Relaxed structures from a DFT study of an O vacancy near the interface of Al2O3 on Al0.25Ga0.75N(0001)

They can include metastable forms and reference structures, such as a clean host or a free molecule. Learned potentials proposed many of the starting structures, and made any amorphous part.

A periodic cell (Al71Ga56H4N75O78, charge +2), relaxed in HSE06:
284
Lattice="11.4785 0 0 -0.4415 11.47 0 -0.3357 -0.4538 23.5157" pbc="T T T"
N 3.5 0.876 0.021
N 5.577 3.172 0.049
N 2.533 3.991 0.129
N 10.953 4.783 0.134
N 7.839 5.479 0.089
N 0.814 10.081 0.062
N 0.361 1.675 0.208
N 8.725 2.388 0.169
N 4.711 6.288 0.217
N 6.929 8.579 0.197
N 6.543 0.156 0.329
N 1.742 7.076 0.293
N 10.042 7.838 0.319
N 3.969 9.327 0.274
N 9.124 10.908 0.344
Al 5.178 1.449 0.737
Ga 2.186 2.17 0.729
Ga 7.348 3.703 0.707
Ga 10.48 2.994 0.764
Ga 4.32 4.46 0.776
Ga 1.226 5.251 0.814
Ga 9.575 5.997 0.815
Ga 6.536 6.758 0.796
Ga 2.576 10.616 0.767
Ga 10.967 11.332 0.81
Al 8.289 0.707 0.892
Al 3.489 7.573 0.859
Ga 0.356 8.344 0.851
Ga 8.674 9.079 0.908
Al 5.682 9.83 0.88
N 5.167 1.392 2.679
N 2.15 2.167 2.704
N 10.511 2.967 2.715
N 7.39 3.723 2.7
N 4.309 4.49 2.734
N 6.515 6.797 2.749
N 3.394 7.561 2.744
N 2.549 10.667 2.726
N 8.238 0.68 2.769
N 1.234 5.301 2.764
N 9.605 6.013 2.769
N 0.387 8.307 2.794
N 8.721 9.086 2.825
N 5.66 9.889 2.762
N 10.948 11.369 2.754
Al 6.498 0.183 3.34
Al 3.438 0.931 3.336
Ga 5.628 3.192 3.321
Ga 2.542 3.974 3.341
Ga 3.865 9.366 3.347
Ga 0.363 1.696 3.352
Ga 8.73 2.474 3.352
Ga 10.944 4.746 3.375
Ga 7.824 5.502 3.357
Ga 4.744 6.282 3.356
Al 1.675 7.045 3.371
Ga 10.066 7.806 3.381
Ga 6.95 8.577 3.409
Ga 0.806 10.114 3.394
Ga 9.162 10.888 3.387
N 6.51 0.183 5.244
N 3.395 0.903 5.259
N 0.306 1.728 5.316
N 8.77 2.482 5.315
N 5.629 3.219 5.283
N 2.531 3.981 5.297
N 10.916 4.713 5.34
N 7.799 5.551 5.316
N 4.779 6.318 5.32
N 1.652 7.039 5.273
N 10.027 7.844 5.338
N 3.829 9.391 5.302
N 0.818 10.131 5.345
N 9.166 10.847 5.345
N 6.979 8.568 5.365
Ga 11.383 -0.074 5.945
Ga 8.274 0.686 5.906
Ga 5.166 1.434 5.892
Ga 2.09 2.201 5.936
Al 10.493 2.964 5.929
Ga 7.399 3.739 5.899
Ga 4.302 4.508 5.883
Ga 1.211 5.258 5.935
Ga 9.594 6.032 5.903
Al 6.515 6.812 5.901
Ga 3.411 7.588 5.904
Ga 0.342 8.333 5.923
Al 8.727 9.096 5.914
Ga 5.618 9.874 5.902
Al 2.543 10.638 5.914
N 10.482 2.92 7.848
N 4.243 4.5 7.835
N 6.509 6.821 7.801
N 8.743 9.122 7.821
N 2.558 10.619 7.823
N -0.065 -0.035 7.916
N 8.266 0.719 7.874
N 5.15 1.456 7.852
N 2.052 2.246 7.928
N 7.415 3.715 7.859
N 1.229 5.235 7.923
N 9.603 6.027 7.857
N 3.4 7.632 7.867
N 0.34 8.327 7.884
N 5.566 9.885 7.862
Al 8.726 2.466 8.424
Ga 5.607 3.248 8.422
Ga 7.823 5.532 8.424
Ga 4.719 6.305 8.378
Ga 6.95 8.639 8.4
Ga 6.486 0.2 8.484
Ga 3.388 0.933 8.489
Al 0.322 1.713 8.505
Al 2.544 3.992 8.482
Ga 10.893 4.73 8.475
Ga 1.654 7.05 8.5
Ga 10.047 7.813 8.457
Al 3.838 9.382 8.458
Ga 0.804 10.108 8.508
Ga 9.182 10.917 8.463
N 8.742 2.496 10.31
N 4.71 6.287 10.303
N 5.581 3.291 10.371
N 2.599 4.019 10.426
N 7.783 5.563 10.395
N 10.049 7.796 10.427
N 6.944 8.721 10.354
N 3.832 9.408 10.367
N 9.207 10.937 10.435
N 6.447 0.208 10.462
N 3.365 0.905 10.472
N 0.298 1.727 10.466
N 10.828 4.718 10.465
N 1.644 7.017 10.501
N 0.841 10.067 10.492
Ga 6.441 6.881 10.829
Ga 7.383 3.74 10.889
Ga 8.761 9.16 10.918
Ga 8.255 0.727 11.019
Ga 5.122 1.527 11.007
Ga 2.088 2.241 11.016
Al 10.417 2.944 10.997
Al 4.351 4.577 10.975
Ga 1.163 5.206 10.961
Ga 3.444 7.592 10.962
Al 5.574 9.908 10.967
Ga -0.05 -0.116 11.1
Ga 9.513 6.051 11.061
Ga 0.328 8.28 11.101
Al 2.55 10.617 11.102
H 8.271 0.859 12.567
O 6.402 7.351 12.607
O 7.367 3.465 12.75
O 4.675 4.758 12.744
O 5.303 9.858 12.715
O 4.798 2.035 12.843
O 10.368 2.892 12.829
O 0.831 4.978 12.823
O 3.717 7.43 12.79
O 9.083 9.01 12.809
O 2.611 10.822 12.909
O -0.196 10.89 12.94
O 1.932 2.422 12.983
O 8.904 6.303 13.008
O 0.177 7.96 13.063
Al 7.931 7.781 13.263
Al 0.498 3.354 13.599
Al 5.719 3.418 13.607
Al 5.155 8.236 13.641
Al 8.725 2.733 13.727
Al 3.88 5.984 13.821
Al 10.71 9.415 13.768
Al 4.178 10.707 13.828
Al 0.676 6.416 13.857
Al 3.406 2.175 13.963
Al 1.655 -0.2 14.191
O 8.719 1.182 14.632
Al 9.095 5.547 14.591
O 2.277 6.13 14.681
O 7.052 8.485 14.683
O 5.55 0.365 14.805
O 4.191 3.555 14.848
O 10.784 5.961 14.882
O 5.081 6.743 14.854
O 4.232 9.272 14.864
O 3.114 0.743 14.996
O 0.453 0.929 14.988
O 6.759 2.849 15.035
O 9.101 3.869 15.028
O 0.766 9.768 15.114
O 9.569 10.098 15.07
Al 10.222 0.396 15.243
O 0.59 3.508 15.34
Al 7.065 1.005 15.42
O 7.514 5.74 15.458
Al 8.077 9.485 15.801
Al 6.515 7.16 15.912
Al 7.484 4.035 16.218
Al 4.538 0.74 16.362
Al -0.325 4.805 16.381
O 7.3 10.911 16.382
Al 2.243 6.304 16.474
Al 0.516 1.991 16.553
Al 4.349 3.865 16.603
Al 4.025 8.984 16.57
O 2.475 8.07 16.696
O 10.355 1.181 16.779
O 8.185 8.014 16.762
Al 0.989 9.151 16.768
O 6.205 1.281 17.009
O 0.664 6.062 17.045
O 3.852 2.257 17.131
O 9.599 5.634 17.118
O 5.947 4.393 17.229
O 5.387 7.916 17.164
O 3.257 5.108 17.275
O 10.832 8.723 17.328
O 3.975 10.638 17.27
Al 9.702 7.356 17.357
O -0.278 3.39 17.562
O 8.451 3.51 17.658
Al 7.192 0.208 17.911
Al 9.631 2.25 17.947
O 1.499 1.342 17.963
O 1.592 9.819 18.343
O 8.512 1.009 18.638
Al 9.022 4.918 18.673
Al 3.272 2.236 18.812
Al 5.112 7.565 18.91
Al 1.541 -0.076 19.092
Al 5.862 4.52 19.082
O 9.789 7.306 19.122
Al 10.325 9.198 19.102
O 5.912 10.669 19.077
O 2.091 3.586 19.197
O 3.779 8.717 19.175
O 8.691 9.992 19.21
Al 4.094 10.563 19.203
O -0.611 10.915 19.211
Al 2.933 5.206 19.269
O 4.659 5.911 19.273
O 3.403 0.522 19.433
Al 0.268 3.341 19.354
O 1.72 6.566 19.395
O 10.545 2.029 19.493
O 4.763 3.186 19.526
Al 2.001 8.374 19.541
Al 9.849 0.342 19.605
O 10.622 4.832 19.557
O 7.512 5.025 19.602
Al -0.124 6.574 19.781
O 6.533 7.991 19.779
Al 7.12 9.596 19.759
O 0.229 8.466 20.022
O 1.617 -0.351 21.015
O 6.716 2.015 21.222
O 0.551 3.505 21.224
O 3.055 5.016 21.176
O 4.006 10.525 21.165
O 9.272 0.5 21.309
O 3.409 2.187 21.428
O 5.776 4.671 21.428
O 2.131 8.587 21.36
Al 5.219 2.843 21.457
O 8.939 3.75 21.49
O 10.863 6.272 21.511
O 7.236 9.645 21.516
Al 3.197 0.363 21.562
Al 7.575 5.007 21.584
O 8.02 6.798 21.609
O 4.847 7.548 21.588
O 10.021 9.183 21.591
Al 0.537 9.507 21.637
Al 10.602 4.447 21.744
Al 8.325 2.02 21.795
Al 2.243 3.537 21.767
Al 6.641 7.958 21.771
Al 4.461 5.809 21.874
Al 3.726 8.93 21.935
Al 9.632 7.442 22.002
Al 8.751 10.367 22.048
H 0.019 1.202 22.704
H 6.237 -0.318 22.821
H 1.375 6.643 22.79

A periodic cell (Al71Ga56H4N75O78, charge +1, net moment 1 μB), relaxed in HSE06:
284
Lattice="11.4785 0 0 -0.4415 11.47 0 -0.3357 -0.4538 23.5157" pbc="T T T"
N 3.499 0.88 0.022
N 5.577 3.175 0.048
N 2.531 3.995 0.126
N 10.954 4.789 0.13
N 7.842 5.486 0.083
N 0.81 10.086 0.066
N 0.361 1.679 0.207
N 8.726 2.395 0.165
N 4.713 6.29 0.211
N 6.928 8.586 0.193
N 6.542 0.161 0.327
N 1.742 7.08 0.288
N 10.043 7.841 0.318
N 3.965 9.331 0.269
N 9.122 10.914 0.336
Al 5.178 1.454 0.735
Ga 2.187 2.174 0.728
Ga 7.348 3.71 0.701
Ga 10.481 3 0.76
Ga 4.321 4.463 0.771
Ga 1.227 5.254 0.812
Ga 9.575 6 0.812
Ga 6.538 6.762 0.789
Ga 2.575 10.62 0.766
Ga 10.964 11.336 0.81
Al 8.289 0.713 0.888
Al 3.491 7.575 0.853
Ga 0.358 8.348 0.85
Ga 8.674 9.085 0.902
Al 5.679 9.833 0.875
N 5.171 1.393 2.678
N 2.154 2.168 2.704
N 10.515 2.968 2.712
N 7.395 3.724 2.695
N 4.314 4.49 2.73
N 6.52 6.797 2.743
N 3.398 7.561 2.74
N 2.552 10.667 2.725
N 8.242 0.681 2.765
N 1.239 5.302 2.763
N 9.61 6.013 2.766
N 0.392 8.306 2.793
N 8.726 9.088 2.819
N 5.663 9.89 2.757
N 10.951 11.37 2.753
Al 6.502 0.183 3.339
Al 3.442 0.931 3.337
Ga 5.634 3.193 3.321
Ga 2.548 3.975 3.343
Ga 3.869 9.365 3.347
Ga 0.367 1.696 3.353
Ga 8.734 2.474 3.352
Ga 10.949 4.746 3.377
Ga 7.83 5.502 3.356
Ga 4.749 6.283 3.354
Al 1.681 7.045 3.373
Ga 10.07 7.805 3.381
Ga 6.954 8.577 3.406
Ga 0.81 10.114 3.395
Ga 9.165 10.888 3.388
N 6.519 0.181 5.241
N 3.403 0.9 5.257
N 0.314 1.724 5.314
N 8.78 2.478 5.312
N 5.64 3.217 5.28
N 2.541 3.979 5.298
N 10.925 4.709 5.339
N 7.808 5.546 5.312
N 4.79 6.315 5.314
N 1.662 7.036 5.273
N 10.036 7.84 5.334
N 3.838 9.387 5.3
N 0.825 10.128 5.343
N 9.173 10.842 5.343
N 6.987 8.564 5.358
Ga 8.284 0.682 5.912
Ga 5.175 1.432 5.894
Ga 2.098 2.197 5.94
Al 10.501 2.96 5.935
Ga 7.411 3.735 5.906
Ga 4.314 4.507 5.888
Ga 1.221 5.255 5.941
Ga 9.603 6.028 5.909
Al 6.526 6.808 5.902
Ga 3.424 7.584 5.91
Ga 0.349 8.328 5.929
Al 8.735 9.089 5.919
Ga 5.629 9.87 5.905
Al 2.551 10.634 5.916
Ga 11.39 -0.079 5.951
N 5.162 1.452 7.849
N 10.494 2.911 7.85
N 4.261 4.498 7.835
N 6.525 6.813 7.794
N 8.753 9.109 7.819
N 2.568 10.613 7.82
N -0.055 -0.043 7.915
N 8.28 0.711 7.875
N 2.062 2.238 7.926
N 7.431 3.706 7.862
N 1.246 5.229 7.923
N 9.616 6.018 7.855
N 3.421 7.625 7.869
N 0.351 8.319 7.884
N 5.58 9.879 7.857
Al 8.741 2.455 8.44
Ga 5.623 3.243 8.43
Ga 7.837 5.527 8.44
Ga 4.746 6.303 8.398
Ga 6.96 8.627 8.414
Ga 6.499 0.194 8.487
Ga 3.4 0.926 8.492
Al 0.331 1.703 8.517
Al 2.563 3.984 8.482
Ga 10.906 4.722 8.485
Ga 1.672 7.047 8.506
Ga 10.057 7.801 8.476
Al 3.852 9.379 8.46
Ga 0.813 10.1 8.515
Ga 9.193 10.899 8.476
N 8.762 2.477 10.326
N 4.749 6.285 10.322
N 5.599 3.284 10.373
N 2.629 4.004 10.416
N 7.802 5.549 10.394
N 10.061 7.775 10.432
N 6.946 8.71 10.356
N 3.847 9.41 10.363
N 9.218 10.907 10.433
N 6.459 0.204 10.454
N 3.378 0.897 10.469
N 0.309 1.709 10.476
N 10.858 4.702 10.461
N 1.674 7.015 10.498
N 0.854 10.057 10.49
Ga 7.402 3.73 10.9
Ga 1.195 5.197 10.94
Ga 6.485 6.875 10.896
Ga 8.272 0.7 11.04
Ga 5.136 1.52 11.009
Ga 2.1 2.231 11.023
Al 10.437 2.937 11.016
Al 4.375 4.573 10.984
Ga 3.477 7.595 10.967
Ga 8.758 9.129 10.954
Al 5.59 9.906 10.971
Ga -0.047 -0.143 11.118
Ga 9.532 6.022 11.113
Ga 0.338 8.268 11.111
Al 2.56 10.61 11.102
H 8.286 0.747 12.583
O 7.366 3.432 12.75
O 6.529 7.353 12.668
O 5.323 9.882 12.715
O 4.795 2.033 12.837
O 10.393 2.927 12.849
O 4.7 4.764 12.755
O 0.943 4.967 12.794
O 3.807 7.462 12.781
O 9.096 8.989 12.81
O -0.198 10.842 12.948
O 2.612 10.82 12.903
O 1.936 2.403 12.979
O 8.986 6.185 12.975
O 0.216 7.943 13.049
Al 8.07 7.701 13.429
Al 0.532 3.385 13.605
Al 5.722 3.412 13.616
Al 5.26 8.269 13.672
Al 8.752 2.835 13.765
Al 3.93 6.025 13.814
Al 0.747 6.406 13.821
Al 10.673 9.365 13.804
Al 4.182 10.714 13.824
Al 3.404 2.157 13.965
Al 1.638 -0.232 14.189
O 8.724 1.255 14.622
Al 9.17 5.705 14.724
O 2.334 6.148 14.672
O 6.966 8.551 14.72
O 5.553 0.384 14.803
O 10.942 5.809 14.834
O 4.194 3.525 14.852
O 5.09 6.768 14.881
O 4.228 9.289 14.861
O 3.113 0.721 14.997
O 0.451 0.895 15.005
O 6.756 2.881 15.051
O 9.087 3.964 15.06
O 0.758 9.74 15.118
O 9.539 10.144 15.073
Al 10.202 0.425 15.242
Al 7.068 1.045 15.415
O 0.669 3.459 15.352
O 7.473 5.777 15.527
Al 8.05 9.509 15.795
Al 6.501 7.209 15.96
Al 7.49 4.08 16.214
Al 4.536 0.742 16.358
Al -0.253 4.796 16.36
O 7.315 10.97 16.375
Al 0.527 1.977 16.548
Al 2.277 6.308 16.462
Al 4.358 3.855 16.602
Al 4.008 8.998 16.556
O 2.469 8.077 16.706
O 10.346 1.212 16.78
Al 0.974 9.142 16.769
O 8.054 8.111 16.885
O 6.189 1.3 17.011
O 9.629 5.694 17.034
O 3.841 2.254 17.137
O 0.718 6.038 17.071
O 5.329 7.927 17.194
O 5.942 4.374 17.252
O 3.28 5.11 17.283
Al 9.627 7.423 17.279
O 10.805 8.752 17.325
O 3.964 10.645 17.279
O -0.262 3.399 17.553
O 8.47 3.574 17.665
Al 7.191 0.238 17.905
Al 9.63 2.295 17.946
O 1.5 1.343 17.975
O 1.576 9.817 18.348
O 8.506 1.046 18.642
Al 9.033 5.017 18.634
Al 3.264 2.236 18.812
Al 5.087 7.577 18.929
Al 1.534 -0.074 19.095
Al 5.866 4.526 19.081
O 9.761 7.281 19.066
Al 10.311 9.208 19.081
O 5.912 10.687 19.071
O 2.094 3.593 19.201
O 3.762 8.732 19.22
O 8.69 10.013 19.227
Al 4.093 10.571 19.202
O -0.618 10.925 19.213
Al 0.268 3.358 19.34
Al 2.928 5.215 19.259
O 4.656 5.917 19.296
O 3.398 0.524 19.447
O 1.719 6.575 19.412
O 10.549 2.047 19.491
O 4.767 3.185 19.54
O 10.623 4.848 19.527
Al 1.983 8.38 19.545
Al 9.847 0.365 19.595
O 7.518 5.059 19.596
Al -0.14 6.58 19.744
Al 7.114 9.605 19.747
O 6.514 8.006 19.792
O 0.2 8.461 20.009
O 1.606 -0.346 21.02
O 6.715 2.016 21.227
O 0.547 3.523 21.217
O 3.053 5.02 21.178
O 4.004 10.535 21.177
O 9.278 0.516 21.307
O 3.402 2.191 21.433
Al 5.217 2.848 21.442
O 5.783 4.675 21.427
O 2.105 8.598 21.366
O 8.939 3.76 21.488
O 10.846 6.279 21.489
O 7.231 9.66 21.51
Al 3.192 0.368 21.559
Al 7.579 5.022 21.564
O 8.016 6.815 21.609
O 4.837 7.555 21.595
O 10.019 9.19 21.601
Al 0.517 9.514 21.637
Al 10.598 4.458 21.738
Al 8.327 2.031 21.79
Al 2.239 3.544 21.761
Al 6.633 7.973 21.764
Al 4.463 5.812 21.862
Al 3.71 8.934 21.925
Al 9.63 7.449 22.001
Al 8.747 10.379 22.037
H 0.019 1.204 22.703
H 6.234 -0.314 22.819
H 1.376 6.647 22.785

A periodic cell (Al71Ga56H4N75O78), relaxed in HSE06:
284
Lattice="11.4785 0 0 -0.4415 11.47 0 -0.3357 -0.4538 23.5157" pbc="T T T"
N 3.488 0.881 0.02
N 5.571 3.176 0.049
N 2.525 3.996 0.123
N 10.947 4.793 0.115
N 7.837 5.492 0.075
N 0.798 10.089 0.066
N 0.354 1.68 0.205
N 8.72 2.396 0.16
N 4.707 6.288 0.208
N 6.916 8.591 0.19
N 6.532 0.162 0.323
N 1.732 7.08 0.284
N 10.036 7.842 0.329
N 3.944 9.328 0.256
N 9.11 10.918 0.331
Al 5.169 1.455 0.731
Ga 2.18 2.176 0.725
Ga 7.343 3.715 0.691
Ga 10.474 3.005 0.753
Ga 4.315 4.463 0.769
Ga 1.217 5.253 0.804
Ga 9.568 5.997 0.808
Ga 6.533 6.762 0.783
Al 3.483 7.573 0.849
Ga 2.563 10.621 0.761
Ga 10.952 11.338 0.808
Al 8.279 0.716 0.884
Ga 0.351 8.351 0.853
Ga 8.662 9.09 0.901
Al 5.661 9.834 0.863
N 5.166 1.393 2.676
N 2.149 2.169 2.702
N 10.511 2.97 2.707
N 7.392 3.725 2.691
N 4.31 4.49 2.729
N 6.517 6.798 2.739
N 3.394 7.561 2.736
N 5.655 9.891 2.75
N 2.547 10.668 2.723
N 8.236 0.682 2.763
N 1.234 5.302 2.759
N 9.607 6.013 2.764
N 0.388 8.307 2.795
N 8.72 9.09 2.818
N 10.944 11.371 2.752
Al 6.497 0.183 3.338
Al 3.438 0.931 3.336
Ga 5.633 3.194 3.32
Ga 2.544 3.976 3.343
Ga 3.863 9.366 3.347
Ga 0.361 1.698 3.353
Ga 8.73 2.476 3.352
Ga 10.945 4.747 3.379
Ga 7.826 5.502 3.356
Ga 4.747 6.283 3.352
Al 1.677 7.045 3.373
Ga 10.064 7.806 3.381
Ga 6.948 8.579 3.405
Ga 0.804 10.116 3.397
Ga 9.159 10.889 3.391
N 6.519 0.181 5.24
N 3.403 0.899 5.255
N 0.311 1.724 5.312
N 8.78 2.478 5.312
N 5.642 3.216 5.279
N 2.542 3.978 5.296
N 10.926 4.708 5.339
N 7.809 5.545 5.311
N 4.792 6.316 5.311
N 1.664 7.037 5.273
N 10.034 7.84 5.332
N 3.838 9.389 5.299
N 0.824 10.129 5.343
N 9.171 10.841 5.345
N 6.986 8.564 5.356
Ga 8.284 0.682 5.922
Ga 5.174 1.431 5.898
Ga 2.096 2.195 5.942
Al 10.502 2.96 5.942
Ga 7.413 3.734 5.914
Ga 4.318 4.508 5.889
Ga 1.222 5.255 5.945
Ga 9.603 6.027 5.917
Al 6.529 6.808 5.906
Ga 3.428 7.584 5.913
Ga 0.347 8.329 5.932
Al 8.734 9.088 5.926
Ga 5.63 9.87 5.911
Al 2.551 10.634 5.921
Ga 11.388 -0.078 5.959
N 4.271 4.5 7.832
N 6.535 6.811 7.794
N 8.755 9.104 7.823
N 2.57 10.613 7.822
N -0.055 -0.045 7.918
N 8.285 0.71 7.882
N 5.161 1.451 7.851
N 2.061 2.235 7.922
N 10.498 2.909 7.853
N 7.438 3.704 7.867
N 1.254 5.231 7.921
N 9.62 6.015 7.858
N 3.434 7.627 7.867
N 0.352 8.32 7.882
N 5.587 9.881 7.86
Ga 5.629 3.241 8.438
Ga 4.76 6.303 8.411
Ga 6.965 8.622 8.432
Ga 6.501 0.197 8.498
Ga 3.398 0.928 8.506
Al 0.332 1.698 8.534
Al 8.749 2.454 8.456
Al 2.573 3.978 8.479
Ga 10.911 4.722 8.496
Ga 7.843 5.526 8.46
Ga 1.681 7.056 8.502
Ga 10.06 7.798 8.496
Al 3.859 9.383 8.465
Ga 0.814 10.1 8.527
Ga 9.196 10.892 8.493
N 8.777 2.477 10.341
N 4.772 6.286 10.331
N 5.606 3.279 10.376
N 2.652 3.993 10.394
N 7.814 5.542 10.407
N 10.067 7.766 10.442
N 6.947 8.705 10.367
N 3.857 9.42 10.363
N 9.221 10.892 10.443
N 6.462 0.212 10.461
N 3.371 0.902 10.477
N 0.308 1.697 10.487
N 10.881 4.701 10.464
N 1.696 7.032 10.478
N 0.858 10.053 10.494
Ga 7.408 3.725 10.917
Ga 1.231 5.208 10.9
Ga 6.509 6.872 10.948
Ga 5.127 1.523 11.027
Al 10.457 2.942 11.039
Al 4.386 4.571 10.988
Ga 3.498 7.602 10.968
Ga 8.757 9.113 10.994
Al 5.6 9.911 10.979
Ga 8.283 0.695 11.052
Ga 2.089 2.241 11.06
Ga 0.345 8.262 11.128
Al 2.561 10.612 11.108
Ga -0.048 -0.162 11.154
Ga 9.547 6.011 11.157
H 8.312 0.716 12.592
O 1.112 5.008 12.733
O 6.612 7.349 12.713
O 5.346 9.896 12.719
O 4.747 2.039 12.846
O 7.34 3.386 12.753
O 4.725 4.769 12.755
O 3.874 7.48 12.77
O 9.104 8.968 12.826
O 10.403 2.982 12.867
O 2.613 10.813 12.905
O 1.884 2.442 12.987
O 9.038 6.123 12.994
O 0.242 7.913 13.047
O -0.204 10.788 12.969
Al 8.171 7.645 13.537
Al 5.698 3.399 13.631
Al 0.509 3.553 13.661
Al 5.328 8.282 13.689
Al 8.756 2.864 13.759
Al 3.973 6.044 13.804
Al 0.797 6.393 13.803
Al 4.185 10.718 13.819
Al 10.644 9.295 13.881
Al 3.339 2.182 13.98
Al 1.615 -0.259 14.197
O 8.701 1.281 14.617
O -0.405 5.413 14.638
O 2.385 6.177 14.656
O 6.959 8.567 14.749
O 5.543 0.389 14.807
Al 9.277 5.729 14.828
O 4.156 3.542 14.853
O 5.102 6.784 14.902
O 4.241 9.298 14.856
O 3.094 0.724 15
O 0.437 0.827 15.059
O 6.695 2.89 15.081
O 9.016 3.961 15.067
O 0.777 9.702 15.118
O 9.515 10.184 15.092
Al 10.171 0.449 15.263
Al 7.052 1.067 15.421
O 0.817 3.37 15.398
O 7.462 5.797 15.599
Al 8.041 9.521 15.812
Al 6.515 7.234 15.998
Al 7.483 4.099 16.215
Al -0.148 4.741 16.336
Al 4.519 0.747 16.351
Al 2.331 6.338 16.431
O 7.307 10.996 16.384
Al 4.026 9.015 16.545
Al 0.545 1.938 16.561
Al 4.345 3.853 16.6
O 2.501 8.095 16.723
O 10.314 1.269 16.789
Al 0.989 9.127 16.763
O 9.724 5.661 16.862
O 0.729 6.112 16.923
O 6.165 1.303 17.023
Al 9.664 7.44 16.959
O 8.017 8.16 16.953
O 3.824 2.253 17.144
O 5.312 7.939 17.217
O 5.918 4.361 17.266
O 3.265 5.112 17.292
O 10.811 8.778 17.303
O 3.948 10.649 17.287
O -0.215 3.402 17.56
O 8.481 3.669 17.691
Al 7.181 0.254 17.911
O 1.504 1.327 18.002
Al 9.611 2.363 17.962
O 1.564 9.805 18.361
O 8.489 1.078 18.649
Al 9.066 5.21 18.582
Al 3.266 2.228 18.821
O 9.731 7.116 18.876
Al 5.063 7.575 18.939
Al 10.283 9.207 18.984
Al 1.519 -0.087 19.103
Al 5.878 4.529 19.074
O 5.902 10.687 19.072
O 2.102 3.586 19.219
Al 2.92 5.216 19.248
O 8.683 10.005 19.227
Al 4.08 10.561 19.203
O -0.635 10.919 19.192
Al 0.273 3.352 19.34
O 4.643 5.912 19.308
O 3.738 8.724 19.258
O 1.685 6.561 19.372
O 3.394 0.517 19.469
O 10.548 2.052 19.492
O 10.635 4.83 19.517
Al 1.941 8.366 19.527
Al 9.841 0.38 19.576
O 4.776 3.18 19.553
O 7.519 5.107 19.59
Al -0.181 6.566 19.697
Al 7.104 9.595 19.73
O 6.485 8.005 19.81
O 0.119 8.427 19.962
O 1.581 -0.351 21.021
O 6.704 1.997 21.236
O 0.54 3.517 21.223
O 3.037 5.03 21.18
O 3.98 10.523 21.188
O 9.278 0.519 21.298
O 2.046 8.586 21.347
O 3.393 2.19 21.436
Al 5.213 2.845 21.43
O 5.782 4.672 21.429
Al 3.178 0.365 21.55
O 8.924 3.759 21.485
Al 7.579 5.036 21.526
O 10.81 6.284 21.461
O 7.224 9.666 21.5
O 8.009 6.835 21.612
O 4.814 7.552 21.603
O 10.015 9.19 21.628
Al 0.471 9.513 21.63
Al 10.584 4.459 21.708
Al 8.321 2.032 21.78
Al 2.232 3.547 21.754
Al 6.615 7.983 21.759
Al 4.458 5.806 21.855
Al 3.666 8.918 21.904
Al 9.62 7.453 22.017
Al 8.736 10.385 22.028
H 0.012 1.205 22.701
H 6.224 -0.311 22.815
H 1.366 6.651 22.781
